Relaxed crystal structures

Hf9Re4Se (P63/mmc), relaxed in r2SCAN:
{"group": "P6_3/mmc", "cell": {"a": 8.654, "c": 8.549}, "sites": [["Hf", "6h", 0.547, 0.094, 0.25], ["Hf", "12k", 0.1899, 0.3798, 0.052], ["Re", "2a", 0, 0, 0], ["Re", "6h", 0.8899, 0.7798, 0.25], ["Se", "2c", "1/3", "2/3", 0.25]]}

Hf9Re4B (P63/mmc), relaxed in r2SCAN:
{"group": "P6_3/mmc", "cell": {"a": 8.423, "c": 8.523}, "sites": [["Hf", "6h", 0.5413, 0.0826, 0.25], ["Hf", "12k", 0.2005, 0.401, 0.0557], ["Re", "2a", 0, 0, 0], ["Re", "6h", 0.8902, 0.7804, 0.25], ["B", "2c", "1/3", "2/3", 0.25]]}

Hf5Re2 (P63/mmc), relaxed in r2SCAN:
{"group": "P6_3/mmc", "cell": {"a": 8.77, "c": 8.471}, "sites": [["Hf", "6h", 0.5402, 0.0804, 0.25], ["Hf", "12k", 0.189, 0.378, 0.0522], ["Re", "2a", 0, 0, 0], ["Re", "6h", 0.8898, 0.7796, 0.25], ["Hf", "2c", "1/3", "2/3", 0.25]]}

Hf6Re (P63/mmc), relaxed in r2SCAN:
{"group": "P6_3/mmc", "cell": {"a": 8.967, "c": 8.648}, "sites": [["Hf", "6h", 0.5381, 0.0762, 0.25], ["Hf", "12k", 0.2027, 0.4054, 0.0564], ["Re", "2a", 0, 0, 0], ["Hf", "6h", 0.8877, 0.7754, 0.25], ["Re", "2c", "1/3", "2/3", 0.25]]}

Hf9Re4Fe (P63/mmc), relaxed in r2SCAN:
{"group": "P6_3/mmc", "cell": {"a": 8.546, "c": 8.424}, "sites": [["Hf", "6h", 0.5402, 0.0804, 0.25], ["Hf", "12k", 0.2002, 0.4004, 0.0591], ["Re", "2a", 0, 0, 0], ["Re", "6h", 0.89, 0.78, 0.25], ["Fe", "2c", "1/3", "2/3", 0.25]]}

YHf9Re3Os (P63/mmc), relaxed in r2SCAN:
{"group": "P6_3/mmc", "cell": {"a": 8.82, "c": 8.49}, "sites": [["Hf", "6h", 0.5422, 0.0844, 0.25], ["Hf", "12k", 0.2007, 0.4014, 0.0556], ["Y", "2a", 0, 0, 0], ["Re", "6h", 0.8776, 0.7552, 0.25], ["Os", "2c", "1/3", "2/3", 0.25]]}

Hf9Re2Al3 (P63/mmc), relaxed in r2SCAN:
{"group": "P6_3/mmc", "cell": {"a": 8.592, "c": 8.646}, "sites": [["Hf", "6h", 0.5373, 0.0746, 0.25], ["Hf", "12k", 0.1979, 0.3958, 0.0473], ["Re", "2a", 0, 0, 0], ["Al", "6h", 0.8929, 0.7858, 0.25], ["Re", "2c", "1/3", "2/3", 0.25]]}

Hf9Ta3Re2 (P63/mmc), relaxed in r2SCAN:
{"group": "P6_3/mmc", "cell": {"a": 8.811, "c": 8.598}, "sites": [["Hf", "6h", 0.5388, 0.0776, 0.25], ["Hf", "12k", 0.1999, 0.3998, 0.0553], ["Re", "2a", 0, 0, 0], ["Ta", "6h", 0.8898, 0.7796, 0.25], ["Re", "2c", "1/3", "2/3", 0.25]]}

Hf9Nb3Re2 (P63/mmc), relaxed in r2SCAN:
{"group": "P6_3/mmc", "cell": {"a": 8.775, "c": 8.649}, "sites": [["Hf", "6h", 0.5385, 0.077, 0.25], ["Hf", "12k", 0.2002, 0.4004, 0.054], ["Re", "2a", 0, 0, 0], ["Nb", "6h", 0.8888, 0.7776, 0.25], ["Re", "2c", "1/3", "2/3", 0.25]]}

U3Hf9Re2 (P63/mmc), relaxed in r2SCAN:
{"group": "P6_3/mmc", "cell": {"a": 8.827, "c": 8.845}, "sites": [["Hf", "6h", 0.5402, 0.0804, 0.25], ["Hf", "12k", 0.2032, 0.4064, 0.0477], ["Re", "2a", 0, 0, 0], ["U", "6h", 0.8883, 0.7766, 0.25], ["Re", "2c", "1/3", "2/3", 0.25]]}

Hf9Ta3Re2 (P63/mmc), relaxed in PBEsol:
{"group": "P6_3/mmc", "cell": {"a": 8.715, "c": 8.557}, "sites": [["Hf", "6h", 0.539, 0.078, 0.25], ["Hf", "12k", 0.1997, 0.3994, 0.0545], ["Re", "2a", 0, 0, 0], ["Ta", "6h", 0.8889, 0.7778, 0.25], ["Re", "2c", "1/3", "2/3", 0.25]]}

Hf9Mo3Re2 (P63/mmc), relaxed in r2SCAN:
{"group": "P6_3/mmc", "cell": {"a": 8.631, "c": 8.606}, "sites": [["Hf", "6h", 0.5397, 0.0794, 0.25], ["Hf", "12k", 0.199, 0.398, 0.0519], ["Re", "2a", 0, 0, 0], ["Mo", "6h", 0.8904, 0.7808, 0.25], ["Re", "2c", "1/3", "2/3", 0.25]]}

Hf9Re5 (P63/mmc), relaxed in r2SCAN:
{"group": "P6_3/mmc", "cell": {"a": 8.566, "c": 8.588}, "sites": [["Hf", "6h", 0.5401, 0.0802, 0.25], ["Hf", "12k", 0.1969, 0.3938, 0.0533], ["Re", "2a", 0, 0, 0], ["Re", "6h", 0.8902, 0.7804, 0.25], ["Re", "2c", "1/3", "2/3", 0.25]]}

Hf9Re4Si (P63/mmc), relaxed in r2SCAN:
{"group": "P6_3/mmc", "cell": {"a": 8.544, "c": 8.629}, "sites": [["Hf", "6h", 0.54, 0.08, 0.25], ["Hf", "12k", 0.1947, 0.3894, 0.0483], ["Re", "2a", 0, 0, 0], ["Re", "6h", 0.8911, 0.7822, 0.25], ["Si", "2c", "1/3", "2/3", 0.25]]}

Hf9Re4Sn (P63/mmc), relaxed in r2SCAN:
{"group": "P6_3/mmc", "cell": {"a": 8.711, "c": 8.665}, "sites": [["Hf", "6h", 0.5428, 0.0856, 0.25], ["Hf", "12k", 0.189, 0.378, 0.0448], ["Re", "2a", 0, 0, 0], ["Re", "6h", 0.8917, 0.7834, 0.25], ["Sn", "2c", "1/3", "2/3", 0.25]]}

Hf9Re4Al (P63/mmc), relaxed in r2SCAN:
{"group": "P6_3/mmc", "cell": {"a": 8.605, "c": 8.64}, "sites": [["Hf", "6h", 0.5396, 0.0792, 0.25], ["Hf", "12k", 0.1929, 0.3858, 0.0471], ["Re", "2a", 0, 0, 0], ["Re", "6h", 0.8912, 0.7824, 0.25], ["Al", "2c", "1/3", "2/3", 0.25]]}
